Relaxed surfaces of Co3Ti4Pd12Sc (P4mm)

Miller indices refer to the conventional cell with roughly a = 3.9 Å, c = 19.2 Å. A slab's termination, or an adsorbate's site, needn't be the most stable one. Unless it was free, the lattice is the bulk crystal's, which may come from another functional.

A (001) slab (3 Co, 12 Pd, 1 Sc and 4 Ti atoms, net moment 2.9 μB), relaxed in r2SCAN with the first 8 atoms held:
20
Lattice="3.8798 0 0 0 3.8798 0 0 0 31.8539" pbc="T T F"
Pd 1.94 0 13.394
Pd 0 1.94 13.394
Pd 1.94 1.94 15.342
Ti 0 0 15.38
Co 1.94 0 17.088
Co 0 1.94 17.088
Co 1.94 1.94 18.636
Ti 0 0 18.668
Sc 0 0 7.513
Pd 1.94 1.94 7.516
Pd 1.94 0 9.505
Pd 0 1.94 9.505
Ti 0 0 11.447
Pd 1.94 1.94 11.444
Pd 1.94 0 20.484
Pd 0 1.94 20.484
Pd 1.94 1.94 22.447
Ti 0 0 22.611
Pd 1.94 0 24.347
Pd 0 1.94 24.347

A (001) slab (3 Co, 12 Pd, 1 Sc and 4 Ti atoms, net moment 2.8 μB), relaxed in r2SCAN with the first 8 atoms held:
20
Lattice="3.8798 0 0 0 3.8798 0 0 0 31.8681" pbc="T T F"
Ti 0 0 13.314
Pd 1.94 1.94 13.277
Co 1.94 0 15.023
Co 0 1.94 15.023
Ti 0 0 16.602
Co 1.94 1.94 16.571
Pd 1.94 0 18.438
Pd 0 1.94 18.438
Pd 1.94 0 7.504
Pd 0 1.94 7.504
Ti 0 0 9.27
Pd 1.94 1.94 9.396
Pd 1.94 0 11.343
Pd 0 1.94 11.343
Ti 0 0 20.427
Pd 1.94 1.94 20.408
Pd 1.94 0 22.349
Pd 0 1.94 22.349
Pd 1.94 1.94 24.339
Sc 0 0 24.361

A (100) slab (9 Co, 36 Pd, 3 Sc and 12 Ti atoms, net moment 8.9 μB), relaxed in r2SCAN with the first 20 atoms held:
60
Lattice="3.8798 0 0 0 19.0188 0 0 0 24.5994" pbc="T T F"
Co 1.94 0.006 11.33
Ti 0 1.585 11.33
Pd 1.94 3.421 11.33
Ti 0 5.464 11.33
Pd 1.94 7.322 11.33
Sc 0 9.401 11.33
Pd 1.94 11.452 11.33
Ti 0 13.34 11.33
Pd 1.94 15.33 11.33
Ti 0 17.316 11.33
Co 0 0.006 13.27
Co 1.94 1.553 13.27
Pd 0 3.421 13.27
Pd 1.94 5.378 13.27
Pd 0 7.322 13.27
Pd 1.94 9.386 13.27
Pd 0 11.452 13.27
Pd 1.94 13.392 13.27
Pd 0 15.33 13.27
Pd 1.94 17.278 13.27
Pd 1.94 7.285 7.378
Sc 0 9.399 7.4
Pd 1.94 11.521 7.367
Pd 1.94 15.256 7.405
Pd 1.94 3.49 7.464
Ti 0 1.526 7.601
Ti 0 5.433 7.58
Ti 0 13.385 7.599
Ti 0 17.448 7.564
Co 1.94 0.021 7.776
Pd 0 7.373 9.324
Pd 1.94 9.397 9.267
Pd 0 11.418 9.316
Pd 0 15.306 9.349
Co 1.94 1.65 9.433
Pd 0 3.479 9.385
Pd 1.94 5.419 9.384
Pd 1.94 13.372 9.38
Pd 1.94 17.212 9.428
Co 0 18.986 9.454
Co 1.94 0.02 15.099
Ti 0 1.648 15.121
Pd 1.94 3.43 15.216
Pd 1.94 15.35 15.233
Ti 0 17.276 15.237
Pd 1.94 7.312 15.257
Sc 0 9.391 15.307
Pd 1.94 11.451 15.25
Ti 0 5.462 15.4
Ti 0 13.339 15.373
Co 0 0.108 16.988
Co 1.94 1.421 16.95
Pd 0 3.254 17.128
Pd 1.94 5.326 17.132
Pd 1.94 9.381 17.135
Pd 1.94 13.421 17.117
Pd 0 15.408 17.11
Pd 1.94 17.409 17.082
Pd 0 7.332 17.164
Pd 0 11.435 17.155

A (112) slab (12 Co, 48 Pd, 4 Sc and 16 Ti atoms, net moment 13.5 μB), relaxed in r2SCAN with the first 32 atoms held:
80
Lattice="5.4868 0 0 0 19.7944 0 0 0 25.2002" pbc="T T F"
Pd 1.372 10.623 10.623
Pd 4.115 10.623 10.623
Ti 0 16.637 10.93
Pd 2.743 16.601 10.92
Pd 1.372 2.146 11.032
Pd 4.115 2.146 11.032
Pd 0 8.258 11.368
Sc 2.743 8.272 11.372
Pd 1.372 14.349 11.698
Pd 4.115 14.349 11.698
Ti 0 0.002 11.842
Co 2.743 19.766 11.833
Pd 1.372 5.894 12.114
Pd 4.115 5.894 12.114
Pd 0 12.107 12.478
Ti 2.743 12.057 12.464
Co 1.372 17.899 12.722
Co 4.115 17.899 12.722
Pd 2.743 3.646 12.893
Ti 0 3.729 12.917
Pd 1.372 9.862 13.259
Pd 4.115 9.862 13.259
Pd 0 15.841 13.556
Ti 2.743 15.877 13.566
Pd 1.372 1.385 13.668
Pd 4.115 1.385 13.668
Sc 0 7.512 14.008
Pd 2.743 7.498 14.004
Pd 1.372 13.589 14.334
Pd 4.115 13.589 14.334
Co 0 19.005 14.469
Ti 2.743 19.036 14.477
Pd 2.743 5.121 7.668
Co 1.446 19.452 7.701
Co 4.041 19.452 7.701
Ti 0 5.096 7.899
Pd 1.346 11.417 8.054
Pd 4.141 11.417 8.054
Pd 1.366 2.861 8.334
Pd 4.12 2.861 8.334
Pd 0 17.367 8.304
Ti 2.743 17.432 8.479
Sc 0 9.107 8.741
Pd 2.743 9.027 8.758
Pd 1.346 15.131 9.049
Pd 4.141 15.131 9.049
Co 0 0.725 9.18
Ti 2.743 0.796 9.334
Pd 1.359 6.71 9.374
Pd 4.128 6.71 9.374
Ti 0 12.805 9.845
Pd 2.743 12.89 9.881
Ti 2.743 4.433 10.099
Co 1.335 18.657 10.146
Co 4.152 18.657 10.146
Pd 0 4.413 10.243
Pd 1.37 5.132 14.747
Pd 4.117 5.132 14.747
Pd 2.743 11.324 15.112
Ti 0 11.335 15.266
Co 1.316 17.12 15.305
Co 4.171 17.12 15.305
Pd 0 2.863 15.494
Ti 2.743 2.996 15.521
Pd 1.383 9.032 15.995
Pd 4.104 9.032 15.995
Ti 0 15.037 16.054
Pd 2.743 15.164 16.174
Pd 1.397 0.613 16.327
Pd 4.09 0.613 16.327
Pd 0 6.721 16.619
Sc 2.743 6.667 16.637
Co 2.743 18.129 16.826
Ti 0 18.342 16.825
Pd 1.358 12.851 16.995
Pd 4.129 12.851 16.995
Pd 1.398 4.339 17.32
Pd 4.089 4.339 17.32
Ti 2.743 10.652 17.464
Pd 0 10.618 17.705

A (101) slab (9 Co, 36 Pd, 3 Sc and 12 Ti atoms, net moment 9.5 μB), relaxed in r2SCAN with the first 24 atoms held:
60
Lattice="3.8798 0 0 0 19.4105 0 0 0 26.0045" pbc="T T F"
Pd 1.94 4.106 10.863
Pd 1.94 14.246 10.952
Pd 0 6.011 11.251
Ti 0 16.191 11.348
Pd 1.94 8.034 11.664
Co 1.94 17.865 11.69
Ti 0 0.002 12.006
Pd 0 10.057 12.077
Pd 1.94 1.801 12.372
Pd 1.94 11.958 12.465
Ti 0 3.803 12.781
Pd 0 13.858 12.852
Pd 1.94 5.623 13.152
Pd 1.94 15.767 13.242
Sc 0 7.66 13.568
Co 0 17.478 13.591
Co 1.94 18.994 13.9
Pd 1.94 9.669 13.978
Pd 0 1.413 14.273
Ti 0 11.52 14.355
Pd 1.94 3.331 14.664
Pd 1.94 13.47 14.753
Pd 0 5.235 15.053
Ti 0 15.416 15.15
Pd 0 6.629 7.497
Ti 0 17.2 7.801
Pd 1.94 8.718 7.901
Co 1.94 18.657 8.201
Ti 0 0.724 8.28
Pd 0 10.768 8.267
Pd 1.94 2.63 8.567
Pd 1.94 12.72 8.717
Ti 0 4.607 9.039
Pd 0 14.688 9.064
Pd 1.94 6.301 9.268
Pd 1.94 16.491 9.43
Sc 0 8.425 9.672
Co 0 18.254 9.869
Pd 1.94 10.422 10.138
Co 1.94 0.438 10.183
Ti 0 12.265 10.413
Pd 0 2.223 10.455
Co 1.94 17.115 15.374
Pd 1.94 7.237 15.55
Ti 0 18.672 15.755
Pd 0 9.211 15.926
Pd 1.94 1.022 16.162
Pd 1.94 11.167 16.222
Ti 0 2.945 16.645
Pd 0 13.083 16.681
Pd 1.94 4.892 17.002
Pd 1.94 15.08 17.025
Co 0 16.776 17.289
Sc 0 6.821 17.393
Co 1.94 18.12 17.471
Pd 1.94 8.947 17.851
Ti 0 10.808 17.942
Pd 0 0.497 18.008
Pd 1.94 2.571 18.336
Pd 1.94 12.402 18.565
